Relaxed surfaces of SrB2O4 (Pbcn)

Miller indices refer to the conventional cell with roughly a = 12.0 Å, b = 4.3 Å, c = 6.6 Å. A slab's termination, or an adsorbate's site, needn't be the most stable one. Unless it was free, the lattice is the bulk crystal's, which may come from another functional.

A (310) slab (32 B, 64 O and 16 Sr atoms), relaxed in r2SCAN:
112
Lattice="6.5796 0 0 0 17.7366 0 0 0 27.1305" pbc="T T F"
O 2.108 7.146 7.666
O 1.182 16.014 7.666
Sr 1.436 5.013 8.559
Sr 1.854 13.881 8.559
O 5.372 1.155 8.661
O 4.498 10.023 8.661
B 0.172 1.366 8.792
B 2.227 7.784 8.785
B 3.118 10.234 8.792
B 1.062 16.652 8.785
O 1.013 0.301 9.039
O 0.612 2.623 8.968
O 2.277 9.169 9.039
O 2.678 11.492 8.968
O 5.255 7.837 9.188
O 4.615 16.705 9.188
O 5.823 5.527 9.371
O 4.047 14.395 9.371
B 4.616 0.302 9.509
B 5.253 9.17 9.509
B 5.528 6.698 9.927
B 4.341 15.567 9.927
O 2.152 6.983 9.99
O 1.137 15.851 9.99
Sr 5.012 3.314 10.072
Sr 4.858 12.183 10.072
O 4.001 0.888 10.55
O 2.704 4.143 10.556
O 5.868 9.757 10.55
O 0.586 13.011 10.556
Sr 1.773 1.607 11.304
O 5.444 6.89 11.328
B 2.416 7.167 11.319
Sr 1.517 10.475 11.304
O 4.426 15.758 11.328
B 0.874 16.035 11.319
B 2.54 4.663 11.773
B 0.75 13.531 11.773
O 2.635 8.309 11.966
O 0.655 17.177 11.966
O 5.675 4.678 12.135
O 2.368 5.992 12.116
O 4.194 13.546 12.135
O 0.921 14.86 12.116
O 6.088 2.393 12.252
O 3.782 11.261 12.252
B 5.732 6.045 12.404
B 4.137 14.913 12.404
Sr 4.98 0.117 12.824
O 2.51 3.747 12.842
Sr 4.889 8.985 12.824
O 0.78 12.615 12.842
B 5.884 3.528 12.916
B 3.985 12.397 12.916
O 2.714 0.868 13.55
O 0.575 9.737 13.55
O 6.004 6.595 13.581
O 3.865 15.463 13.581
B 2.594 3.935 14.215
B 0.695 12.803 14.215
O 5.799 3.717 14.289
Sr 1.691 7.347 14.306
O 4.07 12.585 14.289
Sr 1.599 16.215 14.306
B 2.442 1.418 14.726
B 0.848 10.286 14.726
O 2.798 5.07 14.878
O 0.492 13.939 14.878
O 5.658 1.472 15.015
O 2.385 2.786 14.995
O 4.211 10.34 15.015
O 0.905 11.654 14.995
O 3.944 8.023 15.164
O 5.925 16.891 15.164
B 5.83 2.801 15.358
B 4.04 11.669 15.358
B 5.705 0.297 15.811
O 2.154 0.574 15.802
Sr 5.063 5.856 15.826
B 4.164 9.165 15.811
O 1.136 9.442 15.802
Sr 4.807 14.725 15.826
O 5.993 3.32 16.575
O 0.711 6.575 16.58
O 3.876 12.189 16.575
O 2.578 15.443 16.58
O 5.442 0.481 17.141
Sr 1.722 4.149 17.059
O 4.427 9.349 17.141
Sr 1.568 13.017 17.059
B 2.238 0.765 17.203
B 1.052 9.633 17.203
B 1.326 7.161 17.622
B 1.964 16.03 17.622
O 2.533 1.936 17.759
O 0.757 10.805 17.759
O 1.325 8.495 17.942
O 1.965 17.363 17.942
O 4.303 7.162 18.092
O 5.567 16.031 18.092
O 3.902 4.84 18.162
O 5.967 13.708 18.162
B 3.462 6.098 18.338
B 4.352 8.548 18.345
B 6.408 14.966 18.338
B 5.517 17.416 18.345
O 2.082 6.309 18.469
O 1.208 15.177 18.469
Sr 4.725 2.451 18.571
Sr 5.144 11.319 18.571
O 5.398 0.317 19.465
O 4.471 9.186 19.465

A (120) slab (40 B, 80 O and 20 Sr atoms), relaxed in r2SCAN:
140
Lattice="6.5796 0 0 0 24.4581 0 0 0 26.5873" pbc="T T F"
O 0.337 4.813 7.918
Sr 4.779 5.946 8.108
O 2.686 7.135 8.088
O 5.179 3.205 8.211
B 6.527 3.63 8.348
O 1.33 9.177 8.259
B 2.069 8.075 8.749
B 6.562 9.348 8.673
O 5.892 8.125 8.907
O 6.05 10.535 8.896
O 2.797 22.808 8.906
Sr 4.901 23.971 9.076
O 0.47 0.492 9.23
O 0.801 2.895 9.167
Sr 1.611 11.648 9.153
O 1.85 14.267 9.186
O 4.583 21.26 9.225
B 4.348 3.159 9.345
O 3.729 12.793 9.31
B 3.223 21.649 9.363
B 3.208 13.983 9.508
B 0.748 1.649 9.78
O 3.826 4.28 9.838
O 0.463 16.213 9.784
O 4.162 1.878 9.868
B 1.102 15.108 10.046
Sr 1.593 5.337 10.103
O 3.869 15.058 10.137
B 5.773 7.685 10.239
O 2.048 7.95 10.18
Sr 4.989 17.467 10.202
O 2.406 20.912 10.211
O 5.783 6.373 10.433
O 2.83 18.523 10.353
B 5.402 21.24 10.37
O 2.641 10.185 10.893
B 2.537 19.697 10.868
O 5.635 19.97 10.894
O 5.869 22.384 10.87
Sr 4.908 11.322 11.012
B 2.376 8.901 11.124
Sr 1.571 23.426 11.094
B 4.008 1.421 11.191
O 1.091 1.642 11.156
O 5.642 8.697 11.182
O 0.619 12.359 11.329
O 3.87 0.113 11.363
O 1.163 14.71 11.429
B 4.066 14.989 11.527
O 0.593 3.889 11.952
B 0.865 13.49 11.993
O 4.241 13.709 12.047
B 0.874 2.598 12.127
O 4.13 2.399 12.172
Sr 4.903 4.952 12.233
O 4.052 16.142 12.182
Sr 1.654 17.142 12.224
B 5.817 19.561 12.228
O 2.232 19.739 12.252
O 2.65 6.057 12.354
O 6.01 18.265 12.438
O 2.373 8.474 12.465
B 5.746 8.652 12.589
B 2.508 7.204 13.008
O 2.668 22.016 13.005
O 5.572 7.381 13.134
O 5.991 9.786 13.223
O 5.691 20.563 13.187
B 2.424 20.725 13.202
Sr 4.912 23.124 13.192
Sr 1.667 10.864 13.395
B 4.155 13.263 13.386
O 0.889 13.425 13.4
O 0.589 24.202 13.365
O 1.008 2.149 13.453
B 4.072 2.326 13.579
O 3.912 11.972 13.583
B 0.834 0.878 13.999
O 4.207 1.056 14.122
O 0.57 15.723 14.15
O 3.93 3.472 14.233
O 4.348 14.249 14.335
Sr 1.676 4.577 14.355
O 2.449 7.131 14.415
B 0.763 14.427 14.359
Sr 4.926 16.846 14.364
O 2.527 17.846 14.406
B 5.706 6.932 14.46
O 2.339 20.279 14.541
O 5.986 5.641 14.635
B 5.715 20.498 14.595
B 2.514 18.999 15.061
O 2.71 9.417 15.224
O 5.417 19.278 15.158
O 5.961 21.629 15.258
O 0.937 0.833 15.406
O 5.489 7.888 15.431
B 2.571 8.109 15.396
B 4.204 0.629 15.463
Sr 5.009 10.562 15.494
Sr 1.672 22.666 15.575
O 0.711 11.604 15.717
O 0.945 14.018 15.693
B 4.043 14.291 15.72
O 3.939 23.803 15.694
O 0.797 3.157 16.155
B 1.178 12.748 16.218
O 3.75 15.465 16.234
B 0.807 1.845 16.348
O 4.532 1.58 16.407
O 4.174 13.076 16.376
Sr 1.591 16.521 16.385
Sr 4.986 4.193 16.484
O 2.71 18.93 16.45
B 5.477 18.88 16.541
O 2.753 5.25 16.749
O 2.417 7.652 16.72
B 5.831 7.88 16.807
O 6.117 17.775 16.804
B 3.372 20.005 17.08
B 2.232 6.37 17.242
B 3.357 12.339 17.224
O 2.851 21.195 17.277
O 5.779 6.635 17.42
O 6.11 9.038 17.358
O 1.996 12.728 17.362
O 4.729 19.722 17.401
Sr 4.969 22.34 17.435
Sr 1.678 10.017 17.512
O 0.687 1.405 17.68
O 3.783 11.18 17.681
O 0.53 23.453 17.691
B 4.51 1.455 17.838
B 0.018 0.182 17.915
B 0.052 5.9 18.239
O 5.25 0.353 18.328
O 1.401 6.325 18.377
O 3.893 2.395 18.499
Sr 1.801 3.584 18.48
O 6.242 4.717 18.669

A (102) slab (32 B, 64 O and 16 Sr atoms), relaxed in r2SCAN:
112
Lattice="4.343 0 0 0 24.9525 0 0 0 29.4905" pbc="T T F"
O 2.78 3.749 7.748
O 0.614 2.86 7.948
O 3.276 24.155 7.952
B 1.447 3.988 8.082
B 3.598 2.831 8.336
B 3.676 22.949 8.294
Sr 1.184 0.395 8.438
O 0.727 22.739 8.398
O 1.042 5.158 8.536
B 1.503 21.617 8.648
O 2.898 21.84 8.636
O 1.107 20.392 8.957
O 3.223 1.863 9.193
Sr 3.347 19.677 9.969
Sr 1.008 6.754 10.106
O 1.151 24.913 10.905
O 3.192 12.489 11.034
O 2.785 17.207 10.957
O 3.262 6.293 11.25
O 0.614 16.294 11.196
B 1.41 17.445 11.19
O 0.996 18.689 11.326
B 3.589 11.305 11.434
B 0.746 23.774 11.446
B 3.579 16.204 11.497
Sr 3.216 1.288 11.556
B 2.871 5.059 11.608
O 0.64 11.101 11.584
Sr 1.115 13.71 11.584
O 1.485 4.888 11.712
O 1.013 8.701 11.735
B 1.425 9.967 11.685
O 3.705 23.616 11.659
O 2.81 10.191 11.777
B 2.916 22.483 11.788
O 3.658 3.965 11.871
O 3.323 21.221 11.877
O 1.533 22.715 11.882
B 0.702 3.766 11.988
O 3.169 15.157 12.201
O 1.126 2.574 12.35
Sr 3.315 7.992 13.15
Sr 1.038 20.42 13.155
O 1.141 13.293 13.99
O 3.214 0.862 14.104
O 1.035 7.2 14.414
O 3.31 19.682 14.438
O 2.831 5.717 14.507
B 0.727 12.159 14.534
B 1.443 5.942 14.572
O 1.507 18.212 14.562
B 2.895 18.436 14.603
B 3.62 24.635 14.555
O 3.684 11.996 14.715
Sr 3.196 14.706 14.686
O 0.665 24.467 14.723
Sr 1.147 2.108 14.804
O 0.659 4.818 14.775
O 3.678 17.299 14.767
B 2.9 10.871 14.919
B 0.722 17.131 14.935
B 1.448 23.33 14.887
O 2.836 23.555 14.929
B 3.616 4.655 14.956
O 1.512 11.097 14.983
O 3.308 9.613 15.076
O 1.033 22.084 15.053
O 1.129 15.952 15.386
O 3.202 3.52 15.501
Sr 1.028 8.821 16.34
Sr 3.305 21.347 16.336
O 3.217 14.239 17.14
O 1.174 1.657 17.289
B 3.641 13.047 17.502
O 0.685 12.848 17.619
O 2.81 19.051 17.608
O 1.02 20.546 17.613
O 1.533 6.622 17.713
B 1.427 19.284 17.702
B 2.918 6.847 17.805
O 3.33 8.112 17.755
O 2.858 11.926 17.778
O 0.638 18.15 17.831
Sr 3.228 3.104 17.907
O 3.703 5.712 17.906
B 1.472 11.755 17.882
Sr 1.127 15.526 17.935
B 0.764 0.61 17.993
B 3.597 17.992 18.045
B 0.753 5.509 18.056
O 1.081 10.521 18.241
O 3.347 23.078 18.164
O 3.729 0.519 18.294
B 2.933 24.321 18.3
O 1.151 4.324 18.457
O 1.558 24.559 18.534
O 3.192 16.853 18.585
Sr 3.335 10.06 19.385
Sr 0.996 22.089 19.522
O 1.12 14.95 20.297
O 3.236 21.374 20.534
B 2.84 20.149 20.843
O 1.445 19.926 20.855
O 3.301 11.656 20.954
Sr 3.159 16.419 21.052
O 3.616 19.027 21.092
B 0.745 13.983 21.154
B 0.667 18.817 21.197
B 2.896 12.826 21.409
O 3.728 13.954 21.542
O 1.067 17.611 21.538
O 1.562 13.065 21.743

A (210) slab (24 B, 48 O and 12 Sr atoms), relaxed in r2SCAN:
84
Lattice="6.5796 0 0 0 14.8418 0 0 0 26.5376" pbc="T T F"
O 1.055 13.555 7.725
O 5.32 1.767 8.011
B 0.115 2.014 8.237
O 0.54 3.267 8.341
O 0.947 0.983 8.625
B 0.962 14.437 8.674
Sr 4.967 4.166 8.937
B 4.55 1.181 9.035
Sr 1.867 11.763 9.029
O 4.474 14.651 9.017
O 2.841 5.132 9.429
O 4.034 12.438 9.726
O 4.628 8.061 9.814
O 3.997 2.002 9.948
O 2.788 9.555 9.881
B 3.248 8.307 9.951
B 4.293 13.716 10.005
O 1.044 13.918 10.033
B 2.554 5.908 10.436
O 2.423 7.306 10.428
Sr 1.741 2.886 10.519
O 5.576 6.084 10.704
B 5.419 7.456 10.822
Sr 4.934 10.511 10.832
O 0.681 11.293 11.221
O 5.999 3.856 11.29
O 4.412 14.204 11.327
B 0.847 14.423 11.291
O 0.645 0.838 11.673
B 5.8 5.098 11.695
O 2.273 5.301 11.683
O 5.941 8.23 11.773
B 0.823 12.079 12.297
O 0.934 13.452 12.336
Sr 4.968 1.727 12.35
Sr 1.612 9.065 12.367
O 4.271 12.198 12.566
B 4.164 13.595 12.562
O 2.701 2.618 12.932
O 5.693 5.569 13.004
B 2.47 5.742 12.967
O 3.853 9.984 13.158
O 2.727 6.991 13.38
O 0.887 11.406 13.533
B 4.11 11.234 13.571
O 3.879 14.357 13.605
B 2.416 3.38 13.975
O 2.309 4.778 13.972
Sr 1.611 0.407 14.187
O 5.646 3.524 14.202
B 5.757 4.896 14.24
Sr 4.968 7.911 14.17
O 0.639 8.745 14.765
B 0.779 11.877 14.843
O 5.935 1.296 14.864
O 4.307 11.675 14.855
B 5.733 2.552 15.247
O 2.168 2.772 15.21
O 0.581 13.119 15.247
O 5.898 5.683 15.317
Sr 1.645 6.464 15.705
B 1.161 9.519 15.715
O 1.004 10.891 15.834
Sr 4.838 14.089 16.019
O 4.157 9.669 16.109
B 4.025 11.067 16.101
O 5.536 3.057 16.505
B 2.286 3.259 16.533
O 2.583 0.132 16.589
B 3.331 8.668 16.586
O 3.792 7.42 16.656
O 1.952 8.914 16.723
O 2.545 4.538 16.811
O 3.738 11.843 17.108
B 2.03 0.953 17.502
O 2.106 2.324 17.52
Sr 4.713 5.212 17.509
Sr 1.613 12.809 17.601
O 5.633 1.15 17.913
B 5.617 2.538 17.864
O 6.04 13.709 18.197
B 6.464 0.12 18.301
O 1.26 0.367 18.527
O 5.525 3.421 18.812

A (010) slab (24 B, 48 O and 12 Sr atoms), relaxed in r2SCAN:
84
Lattice="6.5796 0 0 0 12.0347 0 0 0 27.1238" pbc="T T F"
O 1.834 3.347 7.778
O 1.456 8.687 7.778
O 0.458 1.306 8.076
B 3.187 3.585 8.148
B 0.103 8.45 8.148
O 2.832 10.729 8.076
O 3.717 4.789 8.155
Sr 1.645 6.017 8.204
O 6.153 7.246 8.155
Sr 4.935 0 8.282
B 1.093 2.37 8.494
B 2.197 9.665 8.494
O 3.849 2.418 8.598
O 6.02 9.617 8.598
O 1.158 2.554 9.919
O 2.132 9.48 9.919
B 4.014 2.258 9.983
B 5.856 9.776 9.983
Sr 4.935 6.017 10.06
O 0.617 4.9 10.18
O 2.673 7.135 10.18
Sr 1.645 0 10.374
O 3.964 1.014 10.444
O 5.906 11.021 10.444
O 4.206 3.43 10.709
B 0.871 3.681 10.656
B 2.419 8.353 10.656
O 5.663 8.605 10.709
O 0.909 3.525 12.057
B 4.107 3.684 12.09
B 5.762 8.35 12.09
O 2.38 8.51 12.057
O 0.631 1.128 12.41
O 2.658 10.906 12.41
Sr 4.935 0 12.501
O 3.914 4.937 12.474
O 5.955 7.097 12.474
Sr 1.645 6.017 12.567
B 0.81 2.375 12.833
B 2.48 9.66 12.833
O 4.238 2.563 12.905
O 5.631 9.472 12.905
O 0.948 2.563 14.218
O 2.342 9.472 14.218
B 4.1 2.375 14.291
B 5.769 9.66 14.291
Sr 1.645 0 14.623
O 0.624 4.937 14.65
Sr 4.935 6.017 14.557
O 2.665 7.097 14.65
O 3.921 1.128 14.713
O 5.948 10.906 14.713
B 0.817 3.684 15.034
B 2.473 8.35 15.034
O 4.199 3.525 15.067
O 5.67 8.51 15.067
O 0.916 3.43 16.415
O 2.374 8.605 16.415
B 4.161 3.681 16.468
B 5.709 8.353 16.468
Sr 4.935 0 16.75
O 0.674 1.014 16.68
O 2.616 11.021 16.68
O 3.907 4.9 16.943
O 5.962 7.135 16.943
B 0.724 2.258 17.141
Sr 1.645 6.017 17.064
B 2.566 9.776 17.141
O 4.447 2.554 17.205
O 5.422 9.48 17.205
O 0.559 2.418 18.526
O 2.73 9.617 18.526
B 4.382 2.37 18.629
B 5.487 9.665 18.629
Sr 1.645 0 18.842
Sr 4.935 6.017 18.92
O 3.748 1.306 19.048
B 6.476 3.585 18.976
O 0.427 4.789 18.969
O 2.863 7.246 18.969
B 3.393 8.45 18.976
O 6.122 10.729 19.048
O 5.124 3.347 19.346
O 4.746 8.687 19.346
